Relaxed structures from a DFT study of interstitial H near the interface of HfO2/SiO2 on Si(110)

They can include metastable forms and reference structures, such as a clean host or a free molecule. Learned potentials proposed many of the starting structures, and made any amorphous part.

A periodic cell (H5Hf34O130Si122, charge +1), relaxed in r2SCAN:
291
Lattice="10.8885 0 0 0 11.549 0 -0.6497 0.8591 35.8661" pbc="T T T"
Si 2.382 5.866 0.181
Si 7.994 6.014 0.249
Si 6.75 3.962 0.315
Si 1.152 7.911 0.341
Si 6.682 7.984 0.267
Si 2.506 9.878 0.315
Si 7.888 10.036 0.359
Si 6.488 0.38 0.517
Si 2.583 2.141 0.459
Si 8.094 2.051 0.507
Si 1.096 3.941 0.519
Si 1.205 0.25 0.559
Si 3.919 5.964 2.08
Si 5.288 7.913 2.191
Si 3.885 9.811 2.247
Si 5.355 4.074 2.255
Si 9.311 5.982 2.252
Si 10.687 7.923 2.29
Si 9.299 9.861 2.286
Si 5.177 0.219 2.399
Si 10.729 0.186 2.44
Si 9.41 2.119 2.417
Si 3.925 2.192 2.366
Si 10.684 4.068 2.432
Si 2.577 5.993 4.112
Si 6.627 0.198 4.249
Si 6.645 4.082 4.223
Si 7.996 6.002 4.204
Si 1.175 7.899 4.205
Si 6.604 7.898 4.167
Si 2.547 9.807 4.206
Si 7.975 9.816 4.229
Si 1.228 0.201 4.289
Si 7.971 2.133 4.266
Si 2.531 2.17 4.258
Si 1.191 4.098 4.3
Si 5.271 4.074 6.133
Si 3.9 5.989 6.096
Si 9.349 5.998 6.137
Si 5.266 7.901 6.101
Si 3.921 9.825 6.133
Si 5.265 0.212 6.155
Si 10.711 0.205 6.157
Si 3.919 2.148 6.155
Si 9.356 2.141 6.183
Si 10.712 4.078 6.219
Si 10.73 7.903 6.152
Si 9.349 9.821 6.153
Si 1.217 0.205 8.03
Si 7.978 5.996 8.046
Si 6.599 7.901 8.033
Si 6.621 0.216 8.075
Si 2.564 2.143 8.077
Si 7.989 2.143 8.11
Si 1.2 4.062 8.142
Si 6.627 4.064 8.062
Si 2.569 5.975 8.073
Si 1.219 7.914 8.067
Si 2.574 9.834 8.075
Si 7.964 9.821 8.073
Si 9.404 6.009 9.914
Si 10.687 11.742 9.871
Si 9.395 2.136 10.02
Si 3.886 2.151 10.029
Si 5.303 4.04 10.011
Si 3.91 5.943 10.038
Si -0.148 7.931 9.975
Si 5.241 7.898 9.96
Si 3.905 9.84 10.041
Si 9.341 9.829 9.985
Si 5.263 11.767 9.995
Si -0.171 4.086 10.075
Si 6.849 4.033 11.817
Si 8.085 6.008 11.814
Si 6.697 7.888 11.787
Si 1.115 11.747 11.754
Si 2.359 2.183 11.856
Si 1.238 7.882 11.88
Si 6.665 11.785 11.876
Si 8.108 2.071 11.993
Si 2.539 5.954 11.995
Si 8.026 9.835 11.953
Si 2.514 9.858 11.979
Si 1.021 4.085 12.133
Si 5.363 4.109 13.539
Si 5.143 0.452 13.627
Si 3.819 2.354 13.609
Si 5.376 8.016 13.684
Si -0.128 11.725 13.711
Si 4.061 6.019 13.812
Si 9.281 6.012 13.823
Si -0.073 7.798 13.794
Si 9.492 9.702 13.849
Si 4.093 9.935 13.756
Si 9.228 1.912 14.125
Si 10.446 4.008 14.168
O 1.245 11.86 14.675
H 5.845 0.724 14.885
H 8.286 6.233 14.911
O 6.359 8.341 14.962
O 3.271 2.794 15.139
O 5.623 3.961 15.21
O 0.851 7.824 15.191
O 3.496 5.489 15.305
O 8.761 9.348 15.295
O 8.239 1.488 15.405
O 3.852 9.713 15.384
O 0.272 4.244 15.668
Si 4.096 4.043 15.852
Si 7.276 9.236 15.935
O 6.841 10.794 16.116
Si 1.256 11.55 16.25
O 0.427 10.169 16.408
Si 7.611 0.591 16.626
Si 0.925 8.637 16.578
Si 3.445 9.924 16.911
O 2.699 11.366 16.947
O 0.506 1.175 17.007
Si -0.105 4.52 17.206
O 2.416 8.694 17.213
O 4.046 3.933 17.445
O 9.43 5.409 17.363
O 7.195 8.494 17.355
O 6.529 1.422 17.529
O 8.788 11.66 17.64
O -0.055 8.023 17.68
O 1.092 5.266 18.011
O 10.43 3.191 18.054
O 4.537 9.933 18.109
Si 0.484 1.943 18.404
O 7.066 5.886 18.649
Si 8.658 5.766 18.715
O 1.945 2.322 19.016
Si 6.52 1.809 19.11
O 8.99 7.341 19.179
Hf 6.862 7.942 19.18
Si 10.489 8.016 19.236
O 7.318 3.172 19.345
Hf 3.654 3.727 19.355
Hf 9.132 11.148 19.492
O -0.1 1.022 19.643
Si 1.273 5.57 19.615
O 4.781 7.908 19.667
Si 4.232 9.485 19.658
O 5.011 2.065 19.757
O 2.86 5.603 19.865
O 7.722 9.631 19.885
O 7.266 0.62 19.975
O 0.604 7.009 19.997
O 10.389 9.458 19.969
O 9.013 4.995 20.098
O 2.735 9.8 20.13
O 0.601 4.394 20.494
O 5.034 4.777 20.513
Hf 7.014 4.557 20.727
O 5.231 10.123 20.758
O 6.708 6.724 21.02
Hf 1.628 1.472 21.068
O 3.005 2.967 21.151
Hf 4.496 6.638 21.408
O 9.048 11.302 21.536
Hf 6.923 10.763 21.597
O 3.194 12.035 21.785
Hf 10.114 4.68 21.931
Hf 4.606 2.109 21.971
O 3.101 7.969 22.029
O 0.738 11.207 21.989
O 6.408 3.06 22.059
O 9.558 7.441 22.086
Hf 2.502 10.004 22.137
Hf 10.007 9.432 22.219
O 8.088 5.028 22.544
O 7.813 9.215 22.6
O 5.675 12.013 22.625
O 9.464 2.879 22.674
O 1.031 2.165 22.83
O 3.412 5.584 22.812
Hf 7.744 7.133 22.809
O 0.956 8.788 22.947
O 0.531 5.562 23.018
O 5.614 7.41 23.11
Hf 10.152 0.883 23.212
Hf 1.799 6.992 23.459
O 3.767 2.892 23.731
Hf 7.603 2.919 23.734
O 3.802 10.028 23.76
O 8.252 0.98 23.897
O 9.808 10.494 23.885
O 5.995 4.698 24.441
Hf 4.027 4.825 24.531
Hf 4.888 8.499 24.616
O 6.306 10.131 24.621
Hf 4.998 11.682 24.567
Hf 1.923 2.294 24.734
O 6.061 1.891 24.784
O 8.353 6.763 24.76
O 3.333 7.143 24.863
O 0.194 1.145 25.008
O 3.151 0.759 25.258
O 2.09 4.276 25.286
O 0.696 6.825 25.386
Hf 8.3 10.549 25.376
O 7.982 3.527 25.639
Hf 7.172 5.458 25.996
O 5.88 7.087 26.002
O 9.779 9.259 26.009
Hf 9.808 7.374 26.125
O 8.852 12.037 26.494
O 4.54 9.246 26.62
O 5.318 11.809 26.642
Hf 6.478 2.35 26.719
O 3.899 5.428 26.656
Hf 1.768 5.694 26.802
O 1.616 2.033 26.874
O 7.404 9.771 27.029
Hf -0.111 12.061 27.026
O 4.406 2.559 27.16
O 8.597 6.147 27.339
Hf 3.279 0.784 27.389
O 6.237 4.282 27.372
O 1.735 10.825 27.38
Hf 4.487 7.349 27.46
O 0.159 4.672 27.569
O 2.468 7.57 27.672
Hf 5.797 10.2 27.917
O -0.11 7.426 27.995
Hf 1.112 9.055 28.259
Hf 4.411 4.166 28.389
O 10.356 10.433 28.444
O -0.419 1.746 28.471
O 2.473 4.559 28.48
O 6.769 1.739 28.552
Hf 1.054 3.037 28.664
Hf 9.783 5.653 28.963
O 4.956 6.04 29.011
O 5.413 8.494 28.955
O 4.314 11.43 29.013
O 2.636 1.816 29.254
O 7.934 11.283 29.54
O 8.274 4.605 29.735
Si 9.397 10.602 29.745
Si 7.275 1.169 29.955
O 0.201 4.27 30.146
O 1.657 9.063 30.152
O 9.043 9.133 30.22
O 4.676 3.269 30.293
Hf 4.1 1.131 30.565
O 8.347 2.154 30.633
O 9.798 6.748 30.625
Hf 5.403 7.161 30.611
O 10.264 11.443 30.812
O 6.018 0.905 30.933
Si 8.174 3.712 31.07
O 7.252 7.408 31.107
Si 8.795 7.871 31.175
O 3.971 8.328 31.32
Si 2.396 8.372 31.39
O 0.411 2.227 31.695
Si 0.048 3.821 31.71
Si 5.18 4.013 31.694
O 4.806 5.561 31.692
O 6.779 3.872 31.864
O 1.734 6.998 31.871
Si -0.319 0.819 32.077
O 9.389 4.035 32.119
O 3.246 11.704 32.092
O 1.099 4.603 32.673
O 9.07 8.393 32.687
O 4.406 3.064 32.791
O 2.141 9.359 32.809
O 9.221 1.046 32.921
O 0.757 11.554 32.982
Si 1.227 6.148 33.158
Si 2.258 11.074 33.162
O -0.246 6.575 33.617
H 2.344 8.829 33.602
Si 9.574 7.702 34.04
Si 4.34 3.042 34.425
O 2.222 6.525 34.415
Si 8.973 1.129 34.509
O 2.688 10.945 34.707
O 8.378 6.967 34.831
O 8.172 2.475 34.932
O 2.791 3.047 34.898
O 5.093 4.401 34.917
O -0.571 8.829 34.937
H 5.125 8.829 34.94
O 8.213 11.31 34.946
O 5.02 1.674 34.984
O -0.443 1.242 35.138
H -0.5 4.627 35.246

A periodic cell (H5Hf34O130Si122, charge +1), relaxed in r2SCAN:
291
Lattice="10.8885 0 0 0 11.549 0 -0.6497 0.8591 35.8661" pbc="T T T"
Si 2.429 5.871 0.18
Si 6.755 7.968 0.237
Si 6.787 3.965 0.328
Si 8.065 5.988 0.275
Si 1.195 7.923 0.309
Si 2.578 9.865 0.258
Si 7.931 10.042 0.302
Si 2.606 2.149 0.449
Si 1.263 0.232 0.548
Si 6.522 0.382 0.489
Si 8.131 2.052 0.491
Si 1.13 3.958 0.516
Si 3.958 5.974 2.077
Si 5.345 7.911 2.166
Si 3.927 9.804 2.218
Si 9.351 9.865 2.242
Si 5.38 4.073 2.253
Si 9.361 5.986 2.275
Si 10.742 7.926 2.272
Si 5.212 0.217 2.376
Si 10.793 0.179 2.436
Si 9.458 2.105 2.398
Si 3.954 2.187 2.356
Si 10.718 4.062 2.427
Si 2.616 5.996 4.106
Si 6.665 0.196 4.227
Si 8.012 2.128 4.246
Si 6.685 4.079 4.213
Si 8.033 6.003 4.209
Si 1.215 7.903 4.197
Si 6.647 7.902 4.152
Si 2.597 9.803 4.19
Si 8.021 9.82 4.192
Si 1.274 0.194 4.293
Si 2.57 2.166 4.255
Si 1.233 4.096 4.29
Si 5.306 0.21 6.139
Si 3.959 2.147 6.148
Si 5.311 4.073 6.125
Si 3.94 5.99 6.087
Si 9.387 5.999 6.137
Si 5.306 7.903 6.088
Si 10.767 7.906 6.142
Si 3.961 9.824 6.122
Si 9.385 9.823 6.131
Si 10.749 0.203 6.152
Si 9.394 2.14 6.169
Si 10.751 4.078 6.209
Si 1.252 0.206 8.026
Si 8.016 5.997 8.043
Si 6.636 7.902 8.024
Si 6.658 0.217 8.061
Si 2.6 2.143 8.069
Si 8.027 2.144 8.099
Si 1.236 4.063 8.134
Si 6.664 4.065 8.056
Si 2.605 5.977 8.062
Si 1.254 7.916 8.059
Si 2.611 9.835 8.064
Si 8.001 9.822 8.056
Si 9.438 6.012 9.911
Si 5.274 7.9 9.95
Si -0.167 11.744 9.866
Si 9.429 2.139 10.011
Si 3.92 2.153 10.021
Si 5.336 4.043 10.004
Si 3.942 5.946 10.03
Si -0.113 7.933 9.969
Si 3.938 9.842 10.033
Si 9.375 9.831 9.972
Si 5.296 11.769 9.981
Si -0.137 4.088 10.068
Si 6.879 4.036 11.813
Si 8.115 6.011 11.809
Si 6.726 7.891 11.781
Si 1.147 11.75 11.751
Si 2.392 2.186 11.851
Si 1.269 7.886 11.88
Si 8.057 9.838 11.941
Si 6.696 11.788 11.863
Si 8.138 2.075 11.985
Si 2.57 5.957 11.988
Si 2.546 9.863 11.973
Si 1.053 4.087 12.129
Si 5.394 4.112 13.538
Si 5.177 0.456 13.617
Si 3.85 2.356 13.604
Si 5.402 8.02 13.679
Si -0.102 11.728 13.705
Si 4.089 6.021 13.805
Si 9.308 6.015 13.817
Si -0.047 7.801 13.793
Si 9.518 9.705 13.841
Si 4.122 9.941 13.752
Si 9.254 1.915 14.119
Si 10.474 4.011 14.163
O 1.266 11.864 14.678
H 5.887 0.731 14.869
H 8.315 6.234 14.908
O 6.382 8.342 14.962
O 3.299 2.795 15.137
O 5.649 3.967 15.213
O 0.864 7.824 15.2
O 3.52 5.493 15.299
O 8.782 9.359 15.289
O 8.268 1.49 15.406
O 3.877 9.728 15.383
O 0.291 4.25 15.672
Si 4.12 4.047 15.846
Si 7.299 9.243 15.929
O 6.86 10.799 16.12
Si 1.27 11.553 16.251
O 0.443 10.172 16.412
Si 7.63 0.598 16.622
Si 0.943 8.641 16.583
Si 3.463 9.934 16.907
O 0.514 1.174 17.01
O 2.712 11.374 16.951
Si -0.092 4.525 17.206
O 2.438 8.701 17.211
O 4.06 3.942 17.442
O 9.447 5.42 17.368
O 7.217 8.503 17.352
O 6.545 1.431 17.525
O 8.799 11.667 17.649
O -0.031 8.033 17.696
O 1.104 5.266 18.021
O 10.438 3.196 18.054
O 4.551 9.946 18.112
Si 0.489 1.946 18.402
O 7.078 5.892 18.65
Si 8.67 5.775 18.717
O 1.95 2.327 19.017
Si 6.527 1.817 19.104
O 8.998 7.351 19.183
Hf 6.871 7.95 19.171
Si 10.499 8.025 19.247
O 7.326 3.177 19.349
Hf 3.655 3.733 19.345
Hf 9.135 11.156 19.499
O -0.095 1.031 19.648
Si 1.277 5.574 19.625
O 5.015 2.074 19.75
O 4.788 7.922 19.668
Si 4.235 9.498 19.658
O 2.865 5.614 19.873
O 7.72 9.639 19.892
O 7.267 0.628 19.977
O 0.604 7.009 20.013
O 10.39 9.466 19.983
O 9.022 5.003 20.102
O 2.734 9.805 20.126
O 0.61 4.392 20.502
O 5.038 4.78 20.507
Hf 7.018 4.565 20.726
O 5.221 10.141 20.767
O 6.706 6.729 21.017
Hf 1.623 1.488 21.071
O 3.006 2.977 21.148
Hf 4.492 6.642 21.391
O 9.045 11.314 21.547
Hf 6.919 10.775 21.598
O 3.189 12.045 21.78
Hf 10.115 4.676 21.933
Hf 4.608 2.115 21.957
O 3.102 7.977 22.032
O 0.734 11.218 22.004
O 6.407 3.071 22.066
O 9.555 7.467 22.094
Hf 2.498 10.013 22.131
Hf 10.001 9.45 22.236
O 8.092 5.038 22.541
O 7.796 9.229 22.609
O 5.674 12.028 22.637
O 9.459 2.882 22.686
O 1.027 2.179 22.837
O 3.411 5.589 22.803
Hf 7.741 7.143 22.802
O 0.525 5.576 23.016
O 0.956 8.8 22.952
O 5.612 7.412 23.105
Hf 10.147 0.89 23.229
Hf 1.799 7.002 23.456
O 3.777 2.893 23.727
Hf 7.598 2.926 23.745
O 3.798 10.045 23.757
O 8.248 0.991 23.914
O 9.793 10.504 23.91
O 6 4.703 24.445
Hf 4.032 4.827 24.514
Hf 4.886 8.51 24.598
Hf 4.973 11.703 24.57
Hf 1.911 2.309 24.737
O 6.293 10.153 24.656
O 6.07 1.891 24.822
O 8.344 6.767 24.754
O 3.34 7.147 24.858
O 0.191 1.168 25.025
O 3.132 0.793 25.27
O 2.097 4.29 25.268
O 0.693 6.839 25.382
Hf 8.281 10.576 25.415
O 7.989 3.541 25.646
Hf 7.167 5.471 26
O 5.883 7.11 26.009
O 9.725 9.266 26.039
Hf 9.798 7.379 26.113
O 8.858 12.073 26.508
O 4.51 9.242 26.601
O 5.245 11.813 26.647
Hf 6.508 2.357 26.745
O 3.916 5.428 26.651
Hf 1.762 5.681 26.785
O 1.607 2.081 26.904
O 7.371 9.865 27.11
Hf -0.114 12.107 27.055
O 4.434 2.572 27.203
O 8.592 6.17 27.323
Hf 3.253 0.828 27.415
O 6.267 4.281 27.399
Hf 4.453 7.357 27.437
O 1.743 10.858 27.368
O 0.156 4.701 27.568
O 2.442 7.555 27.615
Hf 5.705 10.239 27.901
O -0.144 7.471 28
Hf 1.116 9.068 28.227
Hf 4.423 4.191 28.389
O 6.825 1.619 28.529
O -0.429 1.797 28.496
O 2.483 4.58 28.479
O -0.486 10.486 28.488
Hf 1.047 3.075 28.723
Hf 9.786 5.72 28.963
O 5.017 6.081 28.998
O 5.218 8.571 29.012
O 4.299 11.47 29.047
O 2.638 1.86 29.29
O 8.258 4.691 29.733
O 8.092 11.34 29.74
Si 9.554 10.677 29.864
Si 7.324 1.192 29.991
O 0.209 4.419 30.119
O 1.76 8.988 30.061
O 4.71 3.342 30.3
O 9.257 9.209 30.379
Hf 4.117 1.181 30.603
O 8.319 2.263 30.649
Hf 5.403 7.216 30.579
O 9.786 6.773 30.658
O 6.036 0.938 30.933
O 7.246 7.546 30.938
O -0.375 11.49 30.878
Si 8.17 3.816 31.08
Si 8.813 7.917 31.203
Si 2.273 8.537 31.511
O 3.987 8.596 31.488
H 4.272 9.528 31.489
O 0.433 2.374 31.553
Si 0.059 3.957 31.681
Si 5.182 4.099 31.704
O 4.788 5.657 31.683
O 6.783 4.013 31.886
O 1.945 7.023 31.885
Si -0.168 0.957 32.101
O 9.403 4.141 32.109
O 3.395 11.587 32.07
O 1.139 4.68 32.643
O 1.859 9.534 32.68
O 4.418 3.124 32.781
O 8.912 8.311 32.766
O 9.337 1.137 32.902
Si 2.299 11.041 33.145
O 0.977 11.941 33.079
Si 1.347 6.206 33.169
O -0.12 6.713 33.556
Si 9.605 7.692 34.075
Si 4.374 3.075 34.426
Si 8.995 1.159 34.48
O 2.316 6.431 34.457
O 2.785 10.918 34.685
O 8.195 11.339 34.846
O 8.185 2.506 34.892
O 2.83 3.086 34.898
O 5.148 4.425 34.906
O 8.512 6.843 34.902
H 5.199 8.789 34.911
O 5.058 1.701 34.958
O -0.604 8.86 34.964
O -0.476 1.228 35.209
H -0.447 4.666 35.223

A periodic cell (H5Hf34O130Si122, net moment 1 μB), relaxed in r2SCAN:
291
Lattice="10.8885 0 0 0 11.549 0 -0.6497 0.8591 35.8661" pbc="T T T"
Si 2.451 5.901 0.195
Si 6.779 8.006 0.245
Si 6.809 3.997 0.329
Si 8.081 6.021 0.283
Si 1.218 7.952 0.319
Si 2.596 9.893 0.273
Si 7.961 10.075 0.313
Si 6.553 0.415 0.5
Si 8.158 2.087 0.497
Si 2.63 2.181 0.463
Si 1.153 3.99 0.531
Si 1.288 0.266 0.557
Si 3.981 6.005 2.087
Si 5.369 7.941 2.172
Si 3.952 9.836 2.225
Si 5.405 4.104 2.253
Si 9.377 6.017 2.282
Si 10.762 7.954 2.276
Si 9.373 9.896 2.253
Si 10.814 0.21 2.439
Si 5.237 0.25 2.38
Si 9.479 2.137 2.408
Si 3.978 2.221 2.366
Si 10.737 4.094 2.438
Si 2.631 6.017 4.106
Si 6.682 0.218 4.235
Si 8.025 2.149 4.249
Si 6.702 4.103 4.215
Si 8.046 6.024 4.211
Si 1.235 7.924 4.199
Si 6.665 7.925 4.159
Si 2.611 9.826 4.189
Si 8.036 9.841 4.196
Si 1.292 0.219 4.296
Si 2.583 2.188 4.256
Si 1.25 4.12 4.301
Si 5.309 0.215 6.14
Si 10.755 0.208 6.147
Si 5.316 4.078 6.12
Si 3.947 5.999 6.09
Si 9.395 6.007 6.139
Si 5.312 7.908 6.085
Si 10.774 7.911 6.138
Si 3.966 9.832 6.125
Si 9.393 9.832 6.135
Si 9.402 2.149 6.173
Si 3.965 2.156 6.152
Si 10.755 4.082 6.21
Si 1.253 0.199 8.022
Si 8.011 5.987 8.035
Si 6.639 7.899 8.02
Si 7.999 9.812 8.047
Si 6.657 0.209 8.062
Si 2.594 2.133 8.064
Si 8.023 2.131 8.094
Si 1.233 4.054 8.138
Si 6.664 4.058 8.052
Si 2.602 5.963 8.059
Si 1.253 7.905 8.058
Si 2.606 9.823 8.059
Si 9.425 5.987 9.909
Si 5.266 7.877 9.939
Si -0.179 11.719 9.854
Si 3.907 2.134 10.018
Si 9.418 2.112 10.007
Si 5.324 4.021 9.992
Si 3.936 5.928 10.024
Si -0.126 7.907 9.962
Si 3.93 9.818 10.028
Si 9.365 9.807 9.966
Si 5.283 11.748 9.972
Si -0.151 4.061 10.064
Si 1.131 11.721 11.74
Si 2.376 2.157 11.847
Si 6.859 4.006 11.805
Si 8.096 5.98 11.803
Si 6.709 7.862 11.777
Si 1.254 7.854 11.873
Si 8.038 9.808 11.928
Si 6.679 11.759 11.856
Si 8.121 2.045 11.973
Si 2.559 5.927 11.973
Si 2.527 9.83 11.96
Si 1.039 4.061 12.124
Si 5.376 4.079 13.529
Si 5.159 0.42 13.609
Si 3.833 2.322 13.604
Si 5.381 7.989 13.671
Si 4.099 9.909 13.736
Si -0.121 11.698 13.69
Si 4.072 5.99 13.795
Si 9.292 5.984 13.811
Si -0.064 7.772 13.781
Si 9.498 9.677 13.823
Si 9.239 1.89 14.105
Si 10.461 3.98 14.149
O 1.244 11.832 14.677
H 5.865 0.682 14.868
H 8.305 6.199 14.909
O 6.349 8.319 14.97
O 3.288 2.757 15.147
O 5.638 3.938 15.211
O 0.842 7.811 15.201
O 3.503 5.461 15.297
O 8.761 9.34 15.28
O 8.255 1.463 15.404
O 3.848 9.705 15.375
O 0.277 4.224 15.67
Si 4.108 4.018 15.835
Si 7.281 9.219 15.917
O 6.843 10.772 16.141
Si 1.252 11.534 16.247
O 0.419 10.158 16.436
Si 7.615 0.578 16.615
Si 0.924 8.626 16.578
Si 3.444 9.914 16.895
O 0.506 1.162 17.011
O 2.693 11.354 16.954
Si -0.1 4.508 17.197
O 2.417 8.684 17.215
O 7.211 8.478 17.349
O 4.054 3.923 17.44
O 9.441 5.407 17.373
O 6.535 1.416 17.526
O -0.045 8.011 17.698
O 8.785 11.657 17.654
O 1.096 5.249 18.021
O 10.432 3.186 18.063
O 4.534 9.927 18.104
Si 0.483 1.935 18.399
Si 8.666 5.762 18.719
O 7.072 5.876 18.66
O 1.945 2.318 19.019
Si 6.521 1.806 19.1
O 8.989 7.338 19.191
Hf 6.865 7.941 19.161
Si 10.491 8.012 19.247
Hf 3.649 3.722 19.334
O 7.319 3.167 19.351
Hf 9.133 11.148 19.494
Si 1.27 5.562 19.62
Si 4.224 9.489 19.649
O -0.098 1.022 19.651
O 4.781 7.914 19.671
O 5.011 2.064 19.753
O 2.859 5.605 19.871
O 7.712 9.631 19.888
O 7.264 0.622 19.979
O 0.595 6.995 20.015
O 10.383 9.453 19.985
O 9.017 4.992 20.107
O 2.725 9.794 20.128
O 0.607 4.382 20.506
O 5.031 4.77 20.508
Hf 7.011 4.558 20.724
O 5.21 10.139 20.757
O 6.696 6.718 21.022
Hf 1.619 1.485 21.069
O 3.001 2.971 21.149
Hf 4.487 6.634 21.387
O 9.039 11.306 21.548
Hf 6.911 10.766 21.587
O 3.184 12.04 21.779
Hf 10.112 4.674 21.933
Hf 4.604 2.11 21.952
O 3.098 7.972 22.034
O 0.729 11.214 22.005
O 6.403 3.065 22.069
O 9.549 7.46 22.096
Hf 2.493 10.009 22.129
Hf 9.992 9.444 22.234
O 8.087 5.03 22.546
O 7.789 9.222 22.605
O 5.671 12.021 22.636
O 9.458 2.877 22.684
O 1.026 2.173 22.84
O 3.407 5.585 22.805
Hf 7.733 7.137 22.801
O 0.522 5.572 23.018
O 0.95 8.795 22.951
O 5.606 7.412 23.107
Hf 10.146 0.885 23.229
Hf 1.796 6.999 23.456
O 3.773 2.892 23.728
Hf 7.598 2.927 23.743
O 3.796 10.045 23.757
O 8.251 0.993 23.922
O 9.788 10.5 23.909
O 5.995 4.707 24.447
Hf 4.028 4.825 24.515
Hf 4.883 8.51 24.598
Hf 4.973 11.703 24.57
Hf 1.911 2.307 24.739
O 6.291 10.153 24.659
O 6.068 1.893 24.817
O 8.342 6.768 24.754
O 3.337 7.149 24.858
O 0.193 1.163 25.026
O 3.133 0.793 25.274
O 2.094 4.289 25.271
O 0.692 6.838 25.383
Hf 8.281 10.579 25.418
O 7.984 3.545 25.645
Hf 7.165 5.476 26
O 5.881 7.116 26.012
O 9.723 9.267 26.039
Hf 9.798 7.38 26.113
O 8.864 12.072 26.511
O 4.507 9.247 26.603
O 5.25 11.821 26.648
Hf 6.5 2.365 26.742
O 3.914 5.433 26.654
Hf 1.761 5.68 26.789
O 1.607 2.083 26.91
O 7.37 9.868 27.111
Hf -0.11 12.112 27.059
O 4.431 2.581 27.202
O 8.592 6.175 27.321
Hf 3.256 0.834 27.421
O 6.263 4.29 27.399
Hf 4.452 7.361 27.441
O 1.749 10.862 27.373
O 0.157 4.704 27.571
O 2.441 7.557 27.617
Hf 5.704 10.243 27.902
O -0.144 7.478 27.998
Hf 1.119 9.073 28.234
Hf 4.424 4.199 28.398
O 6.829 1.644 28.528
O -0.431 1.805 28.497
O 2.483 4.579 28.481
O -0.482 10.492 28.489
Hf 1.046 3.078 28.741
Hf 9.787 5.731 28.967
O 5.011 6.09 29.004
O 5.221 8.575 29.011
O 4.307 11.48 29.047
O 2.641 1.863 29.294
O 8.262 4.696 29.729
O 8.092 11.354 29.721
Si 9.551 10.688 29.862
Si 7.33 1.206 29.986
O 0.216 4.445 30.118
O 1.764 8.995 30.065
O 4.713 3.351 30.304
O 9.241 9.219 30.366
Hf 4.125 1.189 30.612
O 8.327 2.272 30.647
Hf 5.401 7.228 30.591
O 9.776 6.789 30.654
O 6.044 0.947 30.928
O -0.384 11.504 30.876
O 7.241 7.559 30.955
Si 8.177 3.825 31.081
Si 8.811 7.934 31.213
O 0.438 2.393 31.52
Si 2.277 8.548 31.519
O 3.992 8.612 31.494
H 4.276 9.544 31.535
Si 0.069 3.977 31.682
Si 5.187 4.105 31.713
O 4.794 5.664 31.684
O 6.79 4.023 31.882
O 1.953 7.032 31.883
Si -0.16 0.978 32.094
O 9.411 4.155 32.104
O 3.416 11.58 32.066
O 1.148 4.694 32.643
O 1.863 9.55 32.681
O 4.427 3.13 32.785
O 8.93 8.341 32.766
O 9.356 1.171 32.904
O 1.002 11.967 33.049
Si 1.354 6.222 33.18
Si 2.312 11.054 33.15
O -0.117 6.73 33.538
Si 9.624 7.72 34.081
Si 4.395 3.098 34.44
Si 9.028 1.193 34.492
O 2.325 6.458 34.456
O 2.796 10.944 34.683
O 8.222 2.543 34.896
O 2.851 3.116 34.903
O 5.177 4.45 34.893
O 8.526 6.877 34.9
H 5.222 8.833 34.917
O 8.229 11.375 34.853
O 5.082 1.724 34.961
O -0.57 8.886 34.955
O -0.429 1.26 35.191
H -0.419 4.703 35.231
